Relaxed structures: AgBi3O4Br2

In AgBi3O4Br2, one Bi atom in 9 (site 2 of 3) was replaced by Ge, Sn or Pb. All runs used one cell of 30 atoms, in which the atoms and the lattice relaxed.

AgBi3O4Br2 (Amm2), relaxed in HSE06:
{"group": "Amm2", "cell": {"a": 5.537, "b": 5.552, "c": 12.794}, "sites": [["Ag", "2a", 0, 0, 0.0031], ["Bi", "2a", 0, 0, 0.3005], ["Bi", "2b", 0.5, 0, 0.475], ["Bi", "2b", 0.5, 0, 0.8016], ["Br", "2a", 0, 0, 0.6399], ["Br", "2b", 0.5, 0, 0.1288], ["O", "8f", 0.2592, 0.24, 0.3842]]}

AgBi3O4Br2 (Amm2), relaxed in r2SCAN+rVV10:
{"group": "Amm2", "cell": {"a": 5.527, "b": 5.541, "c": 12.433}, "sites": [["Ag", "2a", 0, 0, 0.997], ["Bi", "2a", 0, 0, 0.7025], ["Bi", "2b", 0.5, 0, 0.2009], ["Bi", "2b", 0.5, 0, 0.5211], ["Br", "2a", 0, 0, 0.3625], ["Br", "2b", 0.5, 0, 0.8714], ["O", "8f", 0.2575, 0.2418, 0.6147]]}

Ge substituting for Bi (site 2 of 3) in AgBi3O4Br2 (Amm2), 1 in 9, spin-polarized, relaxed in HSE06:
30
Lattice="-5.5179 5.5336 0 5.524 2.7729 -6.3514 -5.524 -2.7729 -6.3514" pbc="T T T"
Bi -2.766 2.773 -12.421
O -1.435 1.423 -11.261
O -4.106 4.092 -11.246
Bi -2.756 0.038 -10.165
Bi -5.487 2.764 -10.15
Bi 0.002 2.769 -10.184
Bi -2.757 5.536 -10.167
Br -0.034 -0.007 -8.197
Br 0.039 5.545 -8.197
Br -5.522 -0.004 -8.148
Br -2.783 2.748 -8.048
Br -8.281 2.763 -7.979
Br 2.787 2.79 -8.048
Ag -5.471 2.821 -6.429
Ag 0.002 2.769 -6.444
Ag -0.042 8.25 -6.429
Bi -2.754 -0.008 -6.07
Ge -2.757 5.536 -5.512
O -4.084 -1.329 -4.904
O -6.96 1.321 -4.904
O -4.085 1.342 -4.91
O -1.405 1.348 -4.915
O 1.498 1.265 -4.865
O -6.932 4.206 -4.894
O 1.409 4.189 -4.915
O -4.024 4.268 -4.859
O -1.494 4.273 -4.865
O -1.489 6.803 -4.859
Bi -0.033 0.001 -3.799
Bi -2.764 2.727 -3.813

Ge substituting for Bi (site 2 of 3) in AgBi3O4Br2 (Amm2), 1 in 9, spin-polarized, relaxed in PBEsol (doubtful: it relaxed to a cell whose proportions differ from the given one's by over 8%):
30
Lattice="-5.5037 5.5181 0 5.5039 2.7593 -6.1136 -5.5039 -2.7593 -6.1136" pbc="T T T"
Bi -2.759 2.77 -12.016
O -1.41 1.403 -10.862
O -4.11 4.099 -10.835
Bi -2.747 0.032 -9.75
Bi -5.478 2.755 -9.716
Bi 0 2.759 -9.736
Bi -2.752 5.518 -9.716
Br -5.504 0 -7.827
Br -5.52 5.505 -7.843
Br 0.016 5.531 -7.843
Br -8.256 2.759 -7.684
Br -2.767 2.757 -7.719
Br 2.767 2.761 -7.719
Ag -5.475 2.803 -6.172
Ag 0 2.759 -6.2
Bi -2.745 -0.011 -5.902
Ge -2.752 5.518 -5.394
O -1.384 1.364 -4.752
O 1.384 4.155 -4.752
O -4.088 -1.342 -4.731
O -6.919 1.342 -4.731
O 1.477 1.277 -4.731
O -4.093 1.356 -4.748
O -6.897 4.178 -4.721
O -4.028 4.245 -4.718
O -1.477 4.242 -4.731
O -1.475 6.791 -4.718
Bi -0.026 0.004 -3.603
Bi -2.757 2.727 -3.636
Ag -5.532 5.474 -0.058

Ge substituting for Bi (site 2 of 3) in AgBi3O4Br2 (Amm2), 1 in 9, spin-polarized, relaxed in r2SCAN:
30
Lattice="-5.5285 5.5436 0 5.5336 2.7769 -6.2674 -5.5336 -2.7769 -6.2674" pbc="T T T"
Bi -2.772 2.78 -12.285
O -1.43 1.419 -11.124
O -4.121 4.106 -11.103
Bi -2.762 0.033 -10.027
Bi -5.502 2.767 -10.002
Bi 0.002 2.774 -10.026
Bi -2.763 5.545 -10.008
Br -0.014 -0.008 -8.056
Br 0.018 5.555 -8.056
Br -5.532 -0.003 -8.023
Br -8.296 2.768 -7.871
Br -2.784 2.765 -7.917
Br 2.788 2.782 -7.917
Ag -5.491 2.82 -6.321
Ag 0.002 2.774 -6.346
Ag -0.034 8.271 -6.321
Bi -2.759 -0.01 -6.017
Ge -2.763 5.545 -5.482
O -4.1 1.351 -4.856
O -1.4 1.36 -4.862
O 1.403 4.187 -4.862
O -4.1 -1.34 -4.848
O -6.964 1.333 -4.848
O 1.497 1.272 -4.829
O -6.938 4.208 -4.836
O -4.035 4.275 -4.819
O -1.494 4.275 -4.829
O -1.49 6.816 -4.819
Bi -2.768 2.737 -3.759
Bi -0.029 0.003 -3.735

Ge substituting for Bi (site 2 of 3) in AgBi3O4Br2 (Amm2), 1 in 9, spin-polarized, relaxed in r2SCAN+rVV10:
30
Lattice="-5.5066 5.5185 0 5.5085 2.7612 -6.1623 -5.5085 -2.7612 -6.1623" pbc="T T T"
Bi -2.763 2.764 -12.101
O -1.422 1.407 -10.942
O -4.108 4.089 -10.921
Bi -2.75 0.03 -9.841
Bi -5.481 2.755 -9.816
Bi 0.001 2.76 -9.842
Bi -2.753 5.519 -9.82
Br -5.508 -0.001 -7.872
Br -5.497 5.513 -7.894
Br -0.008 5.525 -7.894
Br 2.764 2.744 -7.775
Br -2.763 2.776 -7.775
Br -8.261 2.758 -7.744
Ag 0.001 2.76 -6.259
Ag -5.47 2.808 -6.232
Bi -2.744 -0.005 -5.938
Ge -2.753 5.519 -5.417
O -4.085 -1.334 -4.775
O -6.931 1.332 -4.775
O 1.487 1.271 -4.758
O -4.086 1.352 -4.779
O -1.392 1.359 -4.778
O -6.906 4.188 -4.759
O -1.485 4.249 -4.758
O 1.393 4.16 -4.778
O -4.022 4.253 -4.746
O -1.483 6.785 -4.746
Bi -0.026 0.004 -3.653
Bi -2.758 2.729 -3.679
Ag -5.544 5.469 -0.07

Sn substituting for Bi (site 2 of 3) in AgBi3O4Br2 (Amm2), 1 in 9, spin-polarized, relaxed in HSE06:
30
Lattice="-5.5374 5.5488 0 5.5373 2.7743 -6.3514 -5.5373 -2.7743 -6.3514" pbc="T T T"
Bi -2.765 2.782 -12.401
O -1.438 1.44 -11.241
O -4.104 4.105 -11.236
Bi -2.766 0.016 -10.182
Bi -5.523 2.776 -10.166
Bi 0 2.774 -10.167
Bi -2.769 5.549 -10.161
Br -5.537 0 -8.129
Br 0.001 0.01 -8.139
Br -0.001 5.539 -8.139
Br -8.306 2.774 -7.997
Br -2.789 2.798 -7.992
Br 2.789 2.751 -7.992
Ag -5.529 2.787 -6.407
Ag 0 2.774 -6.418
Bi -2.772 -0.008 -6.049
Sn -2.769 5.549 -5.838
O -4.1 -1.332 -4.886
O -6.975 1.332 -4.886
O -4.099 1.334 -4.89
O -1.435 1.332 -4.891
O 1.444 1.324 -4.893
O -6.971 4.218 -4.885
O -4.094 4.224 -4.89
O -1.444 4.224 -4.893
O 1.435 4.217 -4.891
O -1.443 6.874 -4.89
Bi -0.015 -0.001 -3.815
Bi -2.772 2.759 -3.83
Ag -5.546 5.536 -0.056

Sn substituting for Bi (site 2 of 3) in AgBi3O4Br2 (Amm2), 1 in 9, spin-polarized, relaxed in PBEsol (doubtful: it relaxed to a cell whose proportions differ from the given one's by over 8%):
30
Lattice="-5.5182 5.5358 0 5.5174 2.7671 -6.1188 -5.5174 -2.7671 -6.1188" pbc="T T T"
Bi -2.755 2.776 -12.008
O -1.415 1.419 -10.845
O -4.106 4.113 -10.841
Bi -2.755 0.006 -9.766
Bi -5.51 2.768 -9.742
Bi 0 2.768 -9.732
Bi -2.759 5.536 -9.73
Br -5.518 0.001 -7.82
Br -5.504 5.539 -7.803
Br -0.015 5.532 -7.803
Br 2.775 2.732 -7.68
Br -8.277 2.768 -7.708
Br -2.775 2.804 -7.68
Ag -5.516 2.776 -6.161
Ag 0 2.768 -6.168
Bi -2.763 -0.008 -5.89
Sn -2.759 5.536 -5.718
O -4.105 -1.347 -4.72
O -6.931 1.348 -4.72
O -4.103 1.35 -4.726
O -1.416 1.349 -4.729
O 1.426 1.336 -4.746
O -6.93 4.191 -4.722
O -4.093 4.202 -4.743
O -1.426 4.2 -4.746
O 1.415 4.186 -4.729
O -1.425 6.869 -4.743
Bi -0.008 0 -3.623
Bi -2.763 2.762 -3.647
Ag -5.52 5.528 -0.042

Sn substituting for Bi (site 2 of 3) in AgBi3O4Br2 (Amm2), 1 in 9, spin-polarized, relaxed in r2SCAN:
30
Lattice="-5.5507 5.5638 0 5.5504 2.7816 -6.2768 -5.5504 -2.7816 -6.2768" pbc="T T T"
Bi -2.773 2.789 -12.282
O -1.431 1.439 -11.119
O -4.12 4.124 -11.113
Bi -2.771 0.012 -10.055
Bi -5.539 2.783 -10.031
Bi 0 2.782 -10.025
Bi -2.775 5.564 -10.025
Br -5.55 0 -8.019
Br 0.008 0.006 -8.019
Br -0.008 5.558 -8.019
Br -8.326 2.782 -7.898
Br -2.791 2.809 -7.888
Br 2.79 2.755 -7.888
Ag -5.544 2.793 -6.315
Ag 0 2.782 -6.325
Bi -2.778 -0.007 -6.005
Sn -2.775 5.564 -5.803
O 1.444 1.331 -4.852
O -1.444 4.232 -4.852
O -4.118 -1.343 -4.836
O -6.983 1.343 -4.836
O -4.119 1.343 -4.842
O -1.43 1.344 -4.843
O -6.981 4.221 -4.836
O -4.107 4.234 -4.849
O 1.43 4.22 -4.843
O -1.444 6.893 -4.849
Bi -0.012 -0.001 -3.754
Bi -2.779 2.77 -3.778
Ag -5.557 5.552 -0.038

Sn substituting for Bi (site 2 of 3) in AgBi3O4Br2 (Amm2), 1 in 9, spin-polarized, relaxed in r2SCAN+rVV10:
30
Lattice="-5.5296 5.5382 0 5.5287 2.7682 -6.1604 -5.5287 -2.7682 -6.1604" pbc="T T T"
Bi -2.76 2.776 -12.077
O -1.422 1.428 -10.915
O -4.105 4.107 -10.909
Bi -2.76 0.011 -9.848
Bi -5.519 2.771 -9.829
Bi 0 2.769 -9.822
Bi -2.765 5.538 -9.814
Br -5.529 0.001 -7.859
Br -8.294 2.77 -7.756
Br -5.515 5.542 -7.85
Br -0.015 5.533 -7.85
Br 2.775 2.739 -7.74
Br -2.776 2.798 -7.74
Ag -5.525 2.78 -6.214
Ag 0 2.769 -6.224
Bi -2.769 -0.006 -5.916
Sn -2.765 5.538 -5.723
O -4.108 1.342 -4.754
O -1.423 1.34 -4.756
O 1.435 1.329 -4.769
O -4.093 4.212 -4.766
O -1.436 4.209 -4.769
O 1.422 4.197 -4.756
O -1.437 6.863 -4.766
O -4.106 -1.341 -4.748
O -6.952 1.342 -4.748
O -6.954 4.201 -4.749
Bi -0.01 -0.002 -3.669
Bi -2.77 2.758 -3.688
Ag -5.534 5.527 -0.053

Pb substituting for Bi (site 2 of 3) in AgBi3O4Br2 (Amm2), 1 in 9, spin-polarized, relaxed in HSE06:
30
Lattice="-5.5943 5.6048 0 5.5765 2.7847 -6.4125 -5.5765 -2.7847 -6.4125" pbc="T T T"
Bi -2.766 2.806 -12.524
O -4.119 4.145 -11.383
O -1.466 1.484 -11.335
Bi -2.687 -0.032 -10.272
Bi -0.006 2.796 -10.268
Bi -5.61 2.926 -10.275
Bi -2.803 5.599 -10.318
Br -5.648 5.566 -8.344
Br 0.042 5.632 -8.344
Br -2.901 2.759 -8.157
Br 2.89 2.834 -8.157
Br -5.582 0.012 -8.14
Br -8.38 2.814 -8.132
Ag -5.562 2.769 -6.48
Pb -2.803 5.599 -6.328
Bi -2.822 0.002 -6.111
Ag -0.006 2.796 -5.486
O -1.459 1.345 -4.965
O 1.447 4.248 -4.965
O -7.064 4.268 -4.97
O -4.143 -1.333 -4.941
O -4.123 1.325 -4.923
O -7.021 1.356 -4.941
O 1.422 1.353 -4.914
O -4.193 4.202 -4.924
O -1.434 4.24 -4.914
O -1.413 6.995 -4.924
Bi -2.901 2.84 -3.859
Bi -5.572 5.488 -3.863
Ag -0.027 0.039 -0.068

Pb substituting for Bi (site 2 of 3) in AgBi3O4Br2 (Amm2), 1 in 9, spin-polarized, relaxed in PBEsol (doubtful: it relaxed to a cell whose proportions differ from the given one's by over 8%):
30
Lattice="-5.5727 5.5822 0 5.5607 2.7791 -6.1823 -5.5607 -2.7791 -6.1823" pbc="T T T"
Bi -2.75 2.804 -12.145
O -1.437 1.468 -10.951
O -4.118 4.15 -10.995
Bi -2.692 -0.029 -9.869
Bi -5.591 2.897 -9.853
Bi -2.79 5.578 -9.893
Bi -0.004 2.787 -9.838
Br -5.629 5.545 -7.982
Br 0.048 5.611 -7.982
Br -5.565 0.008 -7.872
Br -2.891 2.727 -7.847
Br -8.351 2.799 -7.817
Br 2.883 2.847 -7.847
Ag -5.549 2.773 -6.21
Pb -2.79 5.578 -6.161
Bi -2.819 -0.009 -5.963
Ag -0.004 2.787 -5.375
O -4.149 -1.347 -4.774
O -4.132 1.327 -4.769
O -1.45 1.339 -4.797
O 1.421 1.347 -4.758
O -6.98 1.363 -4.774
O -7.024 4.227 -4.812
O -4.183 4.18 -4.78
O -1.429 4.227 -4.758
O 1.442 4.235 -4.797
O -1.398 6.976 -4.78
Bi -2.877 2.824 -3.687
Bi -5.55 5.481 -3.671
Ag -0.02 0.022 -0.028

Pb substituting for Bi (site 2 of 3) in AgBi3O4Br2 (Amm2), 1 in 9, spin-polarized, relaxed in r2SCAN:
30
Lattice="-5.5994 5.6122 0 5.5859 2.7927 -6.3254 -5.5859 -2.7927 -6.3254" pbc="T T T"
Bi -2.764 2.814 -12.388
O -1.453 1.478 -11.195
O -4.128 4.157 -11.235
Bi -2.804 5.608 -10.156
Bi -2.704 -0.031 -10.128
Bi -0.004 2.802 -10.106
Bi -5.62 2.913 -10.117
Br -5.652 5.579 -8.174
Br 0.044 5.636 -8.174
Br -5.59 0.009 -8.044
Br -8.39 2.815 -8.005
Br -2.876 2.755 -8.024
Br 2.868 2.849 -8.024
Ag -5.577 2.789 -6.358
Pb -2.804 5.608 -6.272
Bi -2.831 -0.004 -6.063
Ag -0.004 2.802 -5.501
O -4.159 -1.348 -4.878
O -4.142 1.333 -4.869
O -1.459 1.343 -4.909
O -7.022 1.366 -4.878
O 1.424 1.356 -4.861
O -4.201 4.207 -4.87
O -1.433 4.248 -4.861
O -7.066 4.266 -4.909
O 1.45 4.26 -4.909
O -1.408 7.008 -4.87
Bi -2.891 2.842 -3.803
Bi -5.575 5.51 -3.791
Ag -0.018 0.021 -0.033

Pb substituting for Bi (site 2 of 3) in AgBi3O4Br2 (Amm2), 1 in 9, spin-polarized, relaxed in r2SCAN+rVV10:
30
Lattice="-5.5762 5.5874 0 5.5617 2.7792 -6.2105 -5.5617 -2.7792 -6.2105" pbc="T T T"
Bi -2.751 2.808 -12.185
O -1.445 1.47 -10.996
O -4.114 4.142 -11.029
Bi -2.698 -0.029 -9.929
Bi -0.005 2.789 -9.896
Bi -5.597 2.891 -9.918
Bi -2.793 5.583 -9.947
Br -5.628 5.559 -7.99
Br 0.042 5.606 -7.99
Br -5.567 0.01 -7.907
Br -2.845 2.737 -7.872
Br -8.355 2.803 -7.853
Br 2.835 2.841 -7.872
Ag -5.556 2.783 -6.254
Pb -2.793 5.583 -6.182
Bi -2.82 -0.009 -5.974
Ag -0.005 2.789 -5.462
O -4.146 -1.348 -4.787
O -4.127 1.329 -4.786
O -1.451 1.34 -4.828
O -6.987 1.367 -4.787
O 1.417 1.35 -4.782
O -7.034 4.244 -4.818
O -4.184 4.19 -4.785
O -1.427 4.227 -4.782
O 1.441 4.238 -4.828
O -1.402 6.975 -4.785
Bi -2.873 2.828 -3.719
Bi -5.551 5.495 -3.707
Ag -0.015 0.016 -0.044
